Relaxed structures from a DFT study of these cases:
- bis(ethylcyclopentadienyl)ruthenium adsorbed on a full inhibitor layer of trichloro(propyl)silane (bound by Si(nPr)Cl3 → SiC3H7Cl2* + Cl*; 2.0 per nm²) on bare Cu(111)
- the reaction Ru(EtCp)2 → C14H17Ru* + H* (by C-H scission; Ru(EtCp)2 = bis(ethylcyclopentadienyl)ruthenium) at a full inhibitor layer of trichloro(propyl)silane (bound by Si(nPr)Cl3 → SiC3H7Cl2* + Cl*; 2.0 per nm²) on bare Cu(111)
- the reaction Ru(EtCp)2 → Ru(EtCp)* + EtCp* (Ru(EtCp)2 = bis(ethylcyclopentadienyl)ruthenium) at a full inhibitor layer of trichloro(propyl)silane (bound by Si(nPr)Cl3 → SiC3H7Cl2* + Cl*; 2.0 per nm²) on bare Cu(111)
- the reaction [Cl]* + Ru(EtCp)2 → EtCp* + [Cl]Ru(EtCp) (Ru(EtCp)2 = bis(ethylcyclopentadienyl)ruthenium) at a full inhibitor layer of trichloro(propyl)silane (bound by Si(nPr)Cl3 → SiC3H7Cl2* + Cl*; 2.0 per nm²) on bare Cu(111)
- bis(ethylcyclopentadienyl)ruthenium adsorbed on a full inhibitor layer of trichloro(propyl)silane (bound by Si(nPr)Cl3 → SiC3H7Cl2* + Cl*; 2.0 per nm²), less one molecule per cell, on bare Cu(111)
- the reaction Ru(EtCp)2 → Ru(EtCp)* + EtCp* (Ru(EtCp)2 = bis(ethylcyclopentadienyl)ruthenium) at a full inhibitor layer of trichloro(propyl)silane (bound by Si(nPr)Cl3 → SiC3H7Cl2* + Cl*; 2.0 per nm²), less one molecule per cell, on bare Cu(111)
- the reaction Ru(EtCp)2 → C14H17Ru* + H* (by C-H scission; Ru(EtCp)2 = bis(ethylcyclopentadienyl)ruthenium) at a full inhibitor layer of trichloro(propyl)silane (bound by Si(nPr)Cl3 → SiC3H7Cl2* + Cl*; 2.0 per nm²), less one molecule per cell, on bare Cu(111)
- the reaction [Cl]* + Ru(EtCp)2 → EtCp* + [Cl]Ru(EtCp) (Ru(EtCp)2 = bis(ethylcyclopentadienyl)ruthenium) at a full inhibitor layer of trichloro(propyl)silane (bound by Si(nPr)Cl3 → SiC3H7Cl2* + Cl*; 2.0 per nm²), less one molecule per cell, on bare Cu(111)

They can include metastable forms and reference structures, such as a clean host or a free molecule. Learned potentials proposed many of the starting structures, and made any amorphous part.

A slab (C23Cl9Cu108H39RuSi3), relaxed in r2SCAN+rVV10 with the first 54 atoms held:
183
Lattice="13.0813 0 0 -6.5407 11.3288 0 0 0 30" pbc="T T F"
Cu 2.907 0 6
Cu 7.267 0 6
Cu 11.628 0 6
Cu 0.727 1.259 6
Cu 5.087 1.259 6
Cu 9.448 1.259 6
Cu -1.454 2.518 6
Cu 2.907 2.518 6
Cu 7.267 2.518 6
Cu 0.727 3.776 6
Cu 5.087 3.776 6
Cu 9.448 3.776 6
Cu -1.454 5.035 6
Cu 2.907 5.035 6
Cu 7.267 5.035 6
Cu -3.634 6.294 6
Cu 0.727 6.294 6
Cu 5.087 6.294 6
Cu -1.454 7.553 6
Cu 2.907 7.553 6
Cu 7.267 7.553 6
Cu -3.634 8.811 6
Cu 0.727 8.811 6
Cu 5.087 8.811 6
Cu -5.814 10.07 6
Cu -1.453 10.07 6
Cu 2.907 10.07 6
Cu 1.454 0 8.056
Cu 5.814 0 8.056
Cu 10.174 0 8.056
Cu -0.727 1.259 8.056
Cu 3.634 1.259 8.056
Cu 7.994 1.259 8.056
Cu 1.454 2.518 8.056
Cu 5.814 2.518 8.056
Cu 10.174 2.518 8.056
Cu -0.727 3.776 8.056
Cu 3.634 3.776 8.056
Cu 7.994 3.776 8.056
Cu -2.907 5.035 8.056
Cu 1.454 5.035 8.056
Cu 5.814 5.035 8.056
Cu -0.727 6.294 8.056
Cu 3.634 6.294 8.056
Cu 7.994 6.294 8.056
Cu -2.907 7.553 8.056
Cu 1.454 7.553 8.056
Cu 5.814 7.553 8.056
Cu -5.087 8.811 8.056
Cu -0.727 8.811 8.056
Cu 3.634 8.811 8.056
Cu -2.907 10.07 8.056
Cu 1.454 10.07 8.056
Cu 5.814 10.07 8.056
Cu 8.713 -0.001 10.108
Cu 2.176 1.249 10.07
Cu 10.895 1.247 10.096
Cu 6.528 1.26 10.102
Cu -0.02 2.515 10.096
Cu 4.365 2.507 10.122
Cu 8.71 2.485 10.118
Cu 2.169 3.782 10.11
Cu 6.531 3.754 10.123
Cu 10.91 3.756 10.108
Cu -0.008 5.038 10.085
Cu 4.357 5.024 10.096
Cu 8.714 5.022 10.071
Cu -2.175 6.284 10.111
Cu 2.172 6.266 10.119
Cu 6.526 6.293 10.105
Cu -0.009 7.531 10.116
Cu 4.375 7.536 10.118
Cu 8.717 7.554 10.094
Cu -2.183 8.803 10.091
Cu 2.177 8.801 10.072
Cu 6.527 8.812 10.087
Cu -4.367 10.043 10.107
Cu -0.015 10.064 10.094
Cu 4.364 10.058 10.121
Cu -2.166 11.314 10.114
Cu 6.529 11.308 10.115
Cu 2.89 0.01 12.073
Cu 0.742 1.263 12.083
Cu 2.866 2.502 12.096
Cu 5.1 3.744 12.15
Cu 9.426 3.78 12.079
Cu 7.288 5.043 12.101
Cu 9.42 6.267 12.086
Cu -1.444 7.519 12.136
Cu 2.895 7.56 12.085
Cu 7.263 7.564 12.145
Cu 0.752 8.806 12.09
Cu 2.877 10.039 12.108
Cu 0.708 11.322 12.148
Cu 5.092 11.289 12.147
Cu 5.066 1.247 12.198
Cu 9.43 1.228 12.166
Cu -1.446 2.51 12.165
Cu 7.277 2.516 12.199
Cu 0.695 3.782 12.161
Cu -1.465 5.016 12.16
Cu 2.886 5.012 12.166
Cu 0.731 6.289 12.197
Cu 5.105 6.298 12.167
Cu -3.643 8.785 12.153
Cu 5.074 8.797 12.197
Cu -5.807 10.06 12.172
Cu -1.436 10.063 12.158
Cl 10.949 1.201 14.024
Cl 4.386 5.008 14.006
Cl -2.145 8.766 14.018
Si -0.048 4.616 14.211
Si 6.968 8.529 14.221
Si 6.675 0.659 14.258
Cl 4.629 1.141 14.737
Cl -2.111 5.004 14.74
Cl -5.387 10.518 14.706
Cl 7.61 2.497 14.839
Cl 0.876 6.461 14.818
H 2.021 9.545 14.779
H 2.353 2.828 14.871
H 7.295 5.524 14.895
Cl 4.958 8.702 14.902
H -4.215 7.441 15.274
H -0.084 2.503 15.423
C 0.427 3.456 15.605
C 7.81 7.514 15.557
H -0.276 10.037 15.623
C 1.884 10.147 15.69
C 0.509 10.802 15.66
H 2.673 10.906 15.671
C 1.924 3.253 15.788
C 7.218 6.129 15.808
H 2.413 4.221 15.927
H 6.149 6.218 16.019
H -0.015 3.889 16.511
H -1.193 7.383 16.493
H 7.769 8.124 16.469
H 6.869 0.045 16.58
H 8.96 5.216 16.738
H 1.868 1.336 16.811
H -3.25 9.88 16.794
H 3.009 8.755 16.932
C 2.043 9.262 16.922
C 2.246 2.349 16.969
C 7.907 5.406 16.96
H 1.257 8.503 16.957
H 3.325 2.29 17.117
H -2.831 7.198 17.064
H 7.428 4.447 17.162
C -1.809 7.384 17.4
C -2.518 9.881 17.59
H 5.889 10.246 17.595
H -5.45 10.526 17.742
H -1.512 5.289 17.842
H 1.96 9.858 17.835
H 1.797 2.733 17.889
H 7.866 6.006 17.874
C -1.753 8.744 18.014
H 4.02 0.679 18.291
C -1.353 6.258 18.318
C 6.714 10.342 18.304
C -2.121 11.01 18.37
H 6.962 8.208 18.511
H -0.29 6.341 18.555
H 6.522 11.223 18.92
C -0.881 9.188 19.06
C 6.859 9.087 19.154
H -1.911 6.276 19.257
C -1.107 10.581 19.279
H -0.175 8.572 19.595
H 5.937 8.93 19.728
Ru -2.944 9.49 19.696
H -0.605 11.2 20.008
H 8.681 6.982 20.127
C -5.07 9.116 20.109
C -4.294 7.984 20.518
H -4.998 11.244 20.81
C -4.618 10.236 20.88
C -3.376 8.4 21.53
C -3.578 9.796 21.755
H -2.657 7.773 22.035
H -3.037 10.411 22.457

A slab (C23Cl9Cu108H39RuSi3), relaxed in r2SCAN+rVV10 with the first 54 atoms held:
183
Lattice="13.0813 0 0 -6.5407 11.3288 0 0 0 30" pbc="T T F"
Cu 2.907 0 6
Cu 7.267 0 6
Cu 11.628 0 6
Cu 0.727 1.259 6
Cu 5.087 1.259 6
Cu 9.448 1.259 6
Cu -1.454 2.518 6
Cu 2.907 2.518 6
Cu 7.267 2.518 6
Cu 0.727 3.776 6
Cu 5.087 3.776 6
Cu 9.448 3.776 6
Cu -1.454 5.035 6
Cu 2.907 5.035 6
Cu 7.267 5.035 6
Cu -3.634 6.294 6
Cu 0.727 6.294 6
Cu 5.087 6.294 6
Cu -1.454 7.553 6
Cu 2.907 7.553 6
Cu 7.267 7.553 6
Cu -3.634 8.811 6
Cu 0.727 8.811 6
Cu 5.087 8.811 6
Cu -5.814 10.07 6
Cu -1.453 10.07 6
Cu 2.907 10.07 6
Cu 1.454 0 8.056
Cu 5.814 0 8.056
Cu 10.174 0 8.056
Cu -0.727 1.259 8.056
Cu 3.634 1.259 8.056
Cu 7.994 1.259 8.056
Cu 1.454 2.518 8.056
Cu 5.814 2.518 8.056
Cu 10.174 2.518 8.056
Cu -0.727 3.776 8.056
Cu 3.634 3.776 8.056
Cu 7.994 3.776 8.056
Cu -2.907 5.035 8.056
Cu 1.454 5.035 8.056
Cu 5.814 5.035 8.056
Cu -0.727 6.294 8.056
Cu 3.634 6.294 8.056
Cu 7.994 6.294 8.056
Cu -2.907 7.553 8.056
Cu 1.454 7.553 8.056
Cu 5.814 7.553 8.056
Cu -5.087 8.811 8.056
Cu -0.727 8.811 8.056
Cu 3.634 8.811 8.056
Cu -2.907 10.07 8.056
Cu 1.454 10.07 8.056
Cu 5.814 10.07 8.056
Cu 8.71 0.001 10.116
Cu 2.176 1.247 10.067
Cu 10.894 1.247 10.097
Cu 6.533 1.262 10.098
Cu -0.022 2.514 10.091
Cu 4.37 2.507 10.117
Cu 8.713 2.487 10.122
Cu -2.17 3.759 10.114
Cu 2.175 3.781 10.096
Cu 6.534 3.755 10.125
Cu -0.011 5.04 10.073
Cu 4.358 5.025 10.097
Cu 8.714 5.022 10.073
Cu -2.175 6.283 10.117
Cu 2.171 6.267 10.117
Cu 6.524 6.291 10.108
Cu -0.011 7.531 10.119
Cu 4.374 7.534 10.119
Cu 8.715 7.552 10.097
Cu -2.183 8.802 10.095
Cu 2.176 8.801 10.073
Cu 6.527 8.811 10.088
Cu -4.369 10.041 10.108
Cu -0.015 10.065 10.097
Cu 4.363 10.057 10.123
Cu -2.165 11.313 10.113
Cu 6.526 11.305 10.114
Cu 2.891 0.008 12.07
Cu 0.742 1.266 12.074
Cu 2.874 2.497 12.082
Cu 0.702 3.787 12.116
Cu 9.435 3.787 12.087
Cu 7.291 5.045 12.105
Cu 9.426 6.263 12.092
Cu -1.448 7.514 12.148
Cu 2.891 7.56 12.085
Cu 7.256 7.561 12.149
Cu 0.748 8.804 12.09
Cu 2.871 10.042 12.11
Cu 5.087 11.289 12.149
Cu 5.073 1.245 12.19
Cu 9.431 1.23 12.175
Cu -1.445 2.515 12.164
Cu 7.28 2.52 12.202
Cu 5.101 3.747 12.151
Cu -1.454 5.017 12.184
Cu 2.886 5.012 12.159
Cu 0.726 6.28 12.198
Cu 5.101 6.291 12.175
Cu -3.647 8.782 12.152
Cu 5.07 8.794 12.196
Cu -1.439 10.063 12.165
Cu 7.271 10.062 12.174
Cu 0.699 11.327 12.161
Cl 10.982 1.22 14.028
Cl 4.339 4.975 14.022
Cl -2.161 8.763 14.021
Si 6.569 0.727 14.247
Si 0.117 4.688 14.195
Si 6.913 8.521 14.22
Cl 4.532 1.246 14.749
Cl -5.449 10.519 14.686
Cl 7.568 2.536 14.826
Cl 0.977 6.544 14.846
H 1.958 9.634 14.786
Cl -1.872 4.898 14.936
H 7.278 5.531 14.905
Cl 4.904 8.682 14.907
H 0.569 2.436 15.012
H 1.995 3.464 15.076
C 0.926 3.426 15.325
H -4.252 7.471 15.277
C 7.772 7.528 15.56
H -0.351 10.086 15.604
C 0.413 10.87 15.645
H 2.574 11.035 15.641
C 1.808 10.254 15.683
C 7.207 6.135 15.82
H 6.141 6.204 16.053
H 7.722 8.141 16.47
H 6.754 0.109 16.563
H -1.133 7.521 16.58
H -3.428 9.88 16.634
H 8.988 5.264 16.712
C 0.719 3.62 16.827
C 1.999 9.407 16.936
C 7.936 5.427 16.957
H 1.24 8.623 16.994
H 2.982 8.933 16.956
H -0.334 3.452 17.071
H 0.943 4.655 17.105
H -2.789 7.287 17.076
H 7.486 4.455 17.169
H 1.4 1.63 17.357
H 2.656 2.87 17.424
C -2.706 10.004 17.428
C -1.8 7.564 17.45
H 5.646 10.192 17.522
C 1.601 2.67 17.627
H -5.711 10.582 17.628
H 1.9 10.024 17.833
H 3.673 0.852 17.925
H 7.9 6.025 17.872
C -1.858 8.972 17.945
H -1.388 5.539 18.086
C -2.404 11.224 18.104
C 6.475 10.363 18.212
C -1.338 6.552 18.489
H 6.862 8.256 18.488
H 1.437 2.776 18.702
H -0.304 6.735 18.792
H 6.238 11.25 18.803
C -1.028 9.573 18.945
C -1.364 10.957 19.044
C 6.711 9.15 19.102
H -1.964 6.604 19.382
H -0.271 9.066 19.524
Ru -3.11 9.759 19.566
H 5.634 0.347 19.706
H 5.809 8.954 19.697
C -5.21 9.291 20.034
H 8.652 7.2 20.165
C -4.367 8.227 20.491
H 1.286 0.122 20.629
C -4.812 10.473 20.737
C -3.464 8.747 21.465
C -3.74 10.139 21.618
H -2.713 8.187 22.001
H -3.234 10.816 22.288

A slab (C9Cl9Cu108H21Si3), relaxed in r2SCAN+rVV10 with the first 54 atoms held:
150
Lattice="13.0813 0 0 -6.5407 11.3288 0 0 0 25" pbc="T T F"
Cu 2.907 0 6
Cu 7.267 0 6
Cu 11.628 0 6
Cu 0.727 1.259 6
Cu 5.087 1.259 6
Cu 9.448 1.259 6
Cu -1.454 2.518 6
Cu 2.907 2.518 6
Cu 7.267 2.518 6
Cu 0.727 3.776 6
Cu 5.087 3.776 6
Cu 9.448 3.776 6
Cu -1.454 5.035 6
Cu 2.907 5.035 6
Cu 7.267 5.035 6
Cu -3.634 6.294 6
Cu 0.727 6.294 6
Cu 5.087 6.294 6
Cu -1.454 7.553 6
Cu 2.907 7.553 6
Cu 7.267 7.553 6
Cu -3.634 8.811 6
Cu 0.727 8.811 6
Cu 5.087 8.811 6
Cu -5.814 10.07 6
Cu -1.453 10.07 6
Cu 2.907 10.07 6
Cu 1.454 0 8.056
Cu 5.814 0 8.056
Cu 10.174 0 8.056
Cu -0.727 1.259 8.056
Cu 3.634 1.259 8.056
Cu 7.994 1.259 8.056
Cu 1.454 2.518 8.056
Cu 5.814 2.518 8.056
Cu 10.174 2.518 8.056
Cu -0.727 3.776 8.056
Cu 3.634 3.776 8.056
Cu 7.994 3.776 8.056
Cu -2.907 5.035 8.056
Cu 1.454 5.035 8.056
Cu 5.814 5.035 8.056
Cu -0.727 6.294 8.056
Cu 3.634 6.294 8.056
Cu 7.994 6.294 8.056
Cu -2.907 7.553 8.056
Cu 1.454 7.553 8.056
Cu 5.814 7.553 8.056
Cu -5.087 8.811 8.056
Cu -0.727 8.811 8.056
Cu 3.634 8.811 8.056
Cu -2.907 10.07 8.056
Cu 1.454 10.07 8.056
Cu 5.814 10.07 8.056
Cu 8.71 0.001 10.113
Cu 2.176 1.246 10.067
Cu 10.896 1.246 10.096
Cu 6.534 1.262 10.093
Cu -0.02 2.513 10.091
Cu 4.37 2.508 10.115
Cu 8.713 2.487 10.12
Cu -2.169 3.759 10.112
Cu 2.175 3.78 10.096
Cu 6.533 3.756 10.124
Cu -0.011 5.04 10.075
Cu 4.359 5.025 10.095
Cu 8.715 5.023 10.072
Cu -2.175 6.283 10.118
Cu 2.17 6.267 10.116
Cu 6.526 6.294 10.111
Cu -0.011 7.531 10.118
Cu 4.374 7.535 10.12
Cu 8.716 7.552 10.099
Cu -2.185 8.802 10.097
Cu 2.176 8.801 10.071
Cu 6.527 8.811 10.094
Cu -4.37 10.04 10.111
Cu -0.017 10.065 10.096
Cu 4.364 10.057 10.122
Cu -2.166 11.312 10.111
Cu 6.528 11.303 10.117
Cu 2.89 0.007 12.072
Cu 0.743 1.263 12.076
Cu 2.875 2.495 12.08
Cu 5.101 3.745 12.148
Cu 0.702 3.787 12.119
Cu 9.436 3.786 12.082
Cu 7.293 5.046 12.104
Cu 9.428 6.263 12.093
Cu -1.448 7.515 12.148
Cu 2.889 7.559 12.082
Cu 0.747 8.804 12.088
Cu 2.869 10.043 12.104
Cu 5.073 1.243 12.18
Cu 9.429 1.229 12.17
Cu -1.444 2.515 12.162
Cu 7.279 2.519 12.199
Cu -1.454 5.015 12.187
Cu 2.886 5.011 12.155
Cu 0.726 6.28 12.197
Cu 5.102 6.29 12.173
Cu 7.261 7.564 12.158
Cu -3.647 8.784 12.16
Cu 5.067 8.794 12.198
Cu -5.81 10.062 12.184
Cu -1.441 10.062 12.166
Cu 0.697 11.327 12.156
Cu 5.089 11.289 12.15
Cl 10.967 1.225 14.023
Cl 4.335 4.964 14.017
Cl -2.153 8.759 14.027
Si 6.555 0.733 14.237
Si 0.128 4.692 14.201
Si 6.941 8.513 14.238
Cl -5.477 10.511 14.734
Cl 4.522 1.232 14.764
Cl 7.549 2.545 14.806
H 7.744 5.547 14.824
Cl 0.988 6.544 14.846
H 1.91 9.603 14.773
Cl -1.869 4.912 14.915
Cl 4.899 8.637 14.855
H 0.47 2.445 15.044
H 1.966 3.368 15.046
C 0.906 3.41 15.331
H -4.237 7.684 15.496
C 7.764 7.551 15.62
H -0.367 10.115 15.625
C 0.412 10.884 15.642
H 2.576 11 15.596
C 7.415 6.071 15.733
C 1.793 10.238 15.663
H 6.33 5.941 15.78
H 7.484 8.082 16.539
H 6.791 0.148 16.552
C 0.766 3.635 16.836
H 9.15 5.538 16.922
H 2.954 8.898 16.926
C 1.986 9.402 16.924
H 7.822 4.378 17.034
C 8.064 5.439 16.959
H 1.207 8.641 17.008
H -0.294 3.663 17.104
H 1.183 4.61 17.104
H 1.054 1.555 17.375
H 2.537 2.509 17.384
C 1.471 2.534 17.621
H 1.933 10.033 17.814
H 7.716 5.929 17.871
H 1.367 2.686 18.696

A slab (C9Cl9Cu108H21Si3), relaxed in r2SCAN+rVV10 with the first 54 atoms held:
150
Lattice="13.0813 0 0 -6.5407 11.3288 0 0 0 25" pbc="T T F"
Cu 2.907 0 6
Cu 7.267 0 6
Cu 11.628 0 6
Cu 0.727 1.259 6
Cu 5.087 1.259 6
Cu 9.448 1.259 6
Cu -1.454 2.518 6
Cu 2.907 2.518 6
Cu 7.267 2.518 6
Cu 0.727 3.776 6
Cu 5.087 3.776 6
Cu 9.448 3.776 6
Cu -1.454 5.035 6
Cu 2.907 5.035 6
Cu 7.267 5.035 6
Cu -3.634 6.294 6
Cu 0.727 6.294 6
Cu 5.087 6.294 6
Cu -1.454 7.553 6
Cu 2.907 7.553 6
Cu 7.267 7.553 6
Cu -3.634 8.811 6
Cu 0.727 8.811 6
Cu 5.087 8.811 6
Cu -5.814 10.07 6
Cu -1.453 10.07 6
Cu 2.907 10.07 6
Cu 1.454 0 8.056
Cu 5.814 0 8.056
Cu 10.174 0 8.056
Cu -0.727 1.259 8.056
Cu 3.634 1.259 8.056
Cu 7.994 1.259 8.056
Cu 1.454 2.518 8.056
Cu 5.814 2.518 8.056
Cu 10.174 2.518 8.056
Cu -0.727 3.776 8.056
Cu 3.634 3.776 8.056
Cu 7.994 3.776 8.056
Cu -2.907 5.035 8.056
Cu 1.454 5.035 8.056
Cu 5.814 5.035 8.056
Cu -0.727 6.294 8.056
Cu 3.634 6.294 8.056
Cu 7.994 6.294 8.056
Cu -2.907 7.553 8.056
Cu 1.454 7.553 8.056
Cu 5.814 7.553 8.056
Cu -5.087 8.811 8.056
Cu -0.727 8.811 8.056
Cu 3.634 8.811 8.056
Cu -2.907 10.07 8.056
Cu 1.454 10.07 8.056
Cu 5.814 10.07 8.056
Cu 2.18 1.231 10.103
Cu 6.54 1.252 10.061
Cu 10.901 1.268 10.131
Cu -0.004 2.506 10.074
Cu 4.367 2.515 10.093
Cu 8.718 2.487 10.117
Cu 2.156 3.756 10.097
Cu 6.531 3.772 10.126
Cu 10.888 3.773 10.104
Cu -0.023 5.009 10.119
Cu 4.37 5.015 10.129
Cu 8.695 5.013 10.104
Cu -2.17 6.281 10.125
Cu 2.171 6.274 10.067
Cu 6.539 6.278 10.111
Cu -0.013 7.546 10.087
Cu 4.365 7.524 10.085
Cu 8.707 7.547 10.094
Cu -2.195 8.797 10.107
Cu 2.17 8.81 10.116
Cu 6.551 8.795 10.111
Cu -4.373 10.079 10.084
Cu -0.008 10.051 10.093
Cu 4.355 10.067 10.086
Cu -2.191 11.295 10.135
Cu 2.185 11.324 10.1
Cu 6.517 11.307 10.129
Cu 7.255 0.011 12.062
Cu 0.725 1.249 12.102
Cu 5.088 1.24 12.092
Cu 2.896 2.488 12.086
Cu 7.252 2.492 12.147
Cu 9.434 3.762 12.126
Cu 2.883 5.017 12.101
Cu 0.742 6.266 12.075
Cu 9.447 6.281 12.083
Cu -1.484 7.531 12.148
Cu 2.903 7.503 12.092
Cu -3.684 8.831 12.129
Cu 0.767 8.773 12.137
Cu 5.07 8.787 12.062
Cu 2.89 10.004 12.132
Cu 11.649 0.004 12.165
Cu 9.441 1.286 12.189
Cu -1.416 2.552 12.173
Cu 5.045 3.736 12.206
Cu 0.729 3.754 12.18
Cu -1.467 5.032 12.225
Cu 7.276 4.999 12.186
Cu 5.037 6.274 12.17
Cu 7.282 7.546 12.162
Cu -1.458 10.073 12.164
Cu 7.258 10.063 12.187
Cu -3.639 11.325 12.223
Cl 6.477 6.372 14.013
Cl -0.562 8.795 14.012
Cl 3.521 11.159 14.002
Si -0.703 3.447 14.242
Si -4.366 9.607 14.235
Si 6.817 2.416 14.367
H 5.859 0.237 14.728
Cl 4.93 3.383 14.769
Cl 1.342 3.719 14.829
Cl -1.529 5.357 14.781
Cl 6.683 9.953 14.808
Cl 3.045 0.098 14.932
H -4.184 7.334 15.045
H 7.566 0.234 15.12
C 6.634 0.792 15.274
H -2.697 8.221 15.304
H 12.232 1.346 15.425
H 10.67 2.139 15.352
C -3.783 8.282 15.426
Cl 8.197 3.542 15.476
C 11.728 2.309 15.573
C 6.276 0.845 16.759
H -1.288 10.266 16.798
H 5.366 1.438 16.895
C -4.144 8.452 16.901
C -1.189 2.79 17.014
H 7.85 8.486 17.013
H -1.689 3.755 17.138
H -0.13 2.954 17.235
H 0.422 10.163 17.212
H 7.069 1.36 17.31
H -3.759 9.409 17.27
C -0.477 10.774 17.326
H 9.126 6.346 17.376
C -3.573 7.306 17.731
H -2.483 7.277 17.656
H 10.245 1.615 17.788
H 11.815 0.819 17.918
C 11.305 1.782 17.996
H -0.734 10.81 18.386
H -3.837 7.406 18.786
H 11.398 2.134 19.024

A slab (C23Cl9Cu108H39RuSi3), relaxed in r2SCAN+rVV10 with the first 54 atoms held:
183
Lattice="13.0813 0 0 -6.5407 11.3288 0 0 0 30" pbc="T T F"
Cu 2.907 0 6
Cu 7.267 0 6
Cu 11.628 0 6
Cu 0.727 1.259 6
Cu 5.087 1.259 6
Cu 9.448 1.259 6
Cu -1.454 2.518 6
Cu 2.907 2.518 6
Cu 7.267 2.518 6
Cu 0.727 3.776 6
Cu 5.087 3.776 6
Cu 9.448 3.776 6
Cu -1.454 5.035 6
Cu 2.907 5.035 6
Cu 7.267 5.035 6
Cu -3.634 6.294 6
Cu 0.727 6.294 6
Cu 5.087 6.294 6
Cu -1.454 7.553 6
Cu 2.907 7.553 6
Cu 7.267 7.553 6
Cu -3.634 8.811 6
Cu 0.727 8.811 6
Cu 5.087 8.811 6
Cu -5.814 10.07 6
Cu -1.453 10.07 6
Cu 2.907 10.07 6
Cu 1.454 0 8.056
Cu 5.814 0 8.056
Cu 10.174 0 8.056
Cu -0.727 1.259 8.056
Cu 3.634 1.259 8.056
Cu 7.994 1.259 8.056
Cu 1.454 2.518 8.056
Cu 5.814 2.518 8.056
Cu 10.174 2.518 8.056
Cu -0.727 3.776 8.056
Cu 3.634 3.776 8.056
Cu 7.994 3.776 8.056
Cu -2.907 5.035 8.056
Cu 1.454 5.035 8.056
Cu 5.814 5.035 8.056
Cu -0.727 6.294 8.056
Cu 3.634 6.294 8.056
Cu 7.994 6.294 8.056
Cu -2.907 7.553 8.056
Cu 1.454 7.553 8.056
Cu 5.814 7.553 8.056
Cu -5.087 8.811 8.056
Cu -0.727 8.811 8.056
Cu 3.634 8.811 8.056
Cu -2.907 10.07 8.056
Cu 1.454 10.07 8.056
Cu 5.814 10.07 8.056
Cu 2.176 1.238 10.103
Cu 6.537 1.249 10.057
Cu 10.902 1.263 10.127
Cu -0.01 2.495 10.054
Cu 4.363 2.518 10.094
Cu 8.723 2.488 10.112
Cu 2.158 3.759 10.08
Cu 6.537 3.767 10.113
Cu 10.898 3.769 10.111
Cu -0.013 5.021 10.104
Cu 4.374 5.022 10.118
Cu 8.703 5.015 10.095
Cu -2.169 6.278 10.131
Cu 2.194 6.298 10.084
Cu 6.545 6.284 10.095
Cu -0.022 7.548 10.079
Cu 4.344 7.525 10.113
Cu 8.712 7.553 10.103
Cu -2.207 8.801 10.108
Cu 2.173 8.803 10.129
Cu 6.53 8.793 10.14
Cu 0.001 10.039 10.099
Cu -4.374 10.073 10.111
Cu 4.355 10.05 10.102
Cu -2.193 11.3 10.12
Cu 2.186 11.32 10.1
Cu 6.518 11.301 10.126
Cu 7.252 0.007 12.064
Cu 0.717 1.247 12.094
Cu 5.09 1.253 12.088
Cu 2.899 2.496 12.095
Cu 7.258 2.478 12.129
Cu 0.725 3.737 12.109
Cu 9.455 3.768 12.128
Cu 2.9 4.983 12.074
Cu 7.293 4.971 12.149
Cu 5.069 6.245 12.138
Cu 0.737 6.25 12.07
Cu 9.452 6.274 12.095
Cu -1.514 7.533 12.143
Cu 7.291 7.543 12.146
Cu -1.46 10.101 12.124
Cu 2.873 10.067 12.137
Cu 2.895 0.014 12.2
Cu 11.645 0 12.155
Cu 9.447 1.304 12.18
Cu -1.403 2.548 12.184
Cu 5.062 3.728 12.196
Cu -1.456 5.033 12.225
Cu -3.697 8.832 12.187
Cu 0.733 8.779 12.184
Cu 5.034 8.757 12.152
Cu 7.224 10.059 12.199
Cu 2.944 7.54 12.293
H 1.421 7.418 13.015
Cl 6.628 6.288 13.962
Cl -0.866 8.901 14.008
Cl 3.583 11.293 14.013
Si -0.483 3.346 14.239
H 3.002 5.835 14.214
C 3.737 7.915 14.157
Si -4.195 9.608 14.321
Si 6.947 2.403 14.36
H 4.765 8.23 14.359
H 3.101 8.725 14.506
Cl -1.042 5.352 14.749
Cl 3.132 0.235 14.759
Cl 1.589 3.377 14.791
Cl 5.081 3.372 14.835
Cl 6.818 9.993 14.787
H 5.934 0.295 14.936
C 3.42 6.606 14.899
H -3.41 6.721 15.04
H 7.675 0.204 15.138
H 4.341 6.15 15.271
C 6.798 0.826 15.355
H 10.792 2.227 15.415
Cl 8.386 3.563 15.375
H 12.291 1.321 15.513
C -1.219 2.325 15.62
H 1.261 8.595 15.556
H 8.182 6.97 15.912
C -3.833 7.194 15.934
C -3.621 8.701 15.87
C 2.448 6.748 16.024
H -2.559 8.938 15.982
C 1.443 7.754 16.205
H 6.005 7.681 16.477
H -4.145 9.205 16.693
C 6.624 0.995 16.865
H 4.548 9.92 16.854
C -1.002 2.857 17.038
H 5.798 1.684 17.068
H -1.422 3.864 17.121
C 2.328 5.831 17.119
H 0.068 2.95 17.244
H 9.694 5.508 17.224
C -3.211 6.585 17.183
H -2.131 6.749 17.204
H -1.103 10.536 17.158
H 7.523 1.457 17.285
H 2.936 4.951 17.265
H 6.979 5.548 17.256
C 0.718 7.459 17.399
H 0.635 10.285 17.36
H 5.237 5.51 17.539
C -0.183 10.986 17.543
C 6.083 7.501 17.553
C 6.167 6.004 17.824
H -0.095 8.04 17.806
C 4.309 9.396 17.77
H 10.351 1.854 17.876
Ru 2.824 7.811 17.881
H 7.02 7.981 17.868
H 11.848 0.934 18.027
C 1.264 6.268 17.964
C 11.425 1.94 18.066
H -3.638 7.029 18.087
C 4.944 8.196 18.229
H 2.664 10.637 18.649
H -0.291 11.098 18.625
C 3.308 9.774 18.716
H 0.936 5.786 18.872
H 6.346 5.798 18.882
H 11.557 2.321 19.081
C 4.32 7.84 19.469
C 3.314 8.808 19.767
H 4.563 6.978 20.072
H 2.671 8.808 20.633
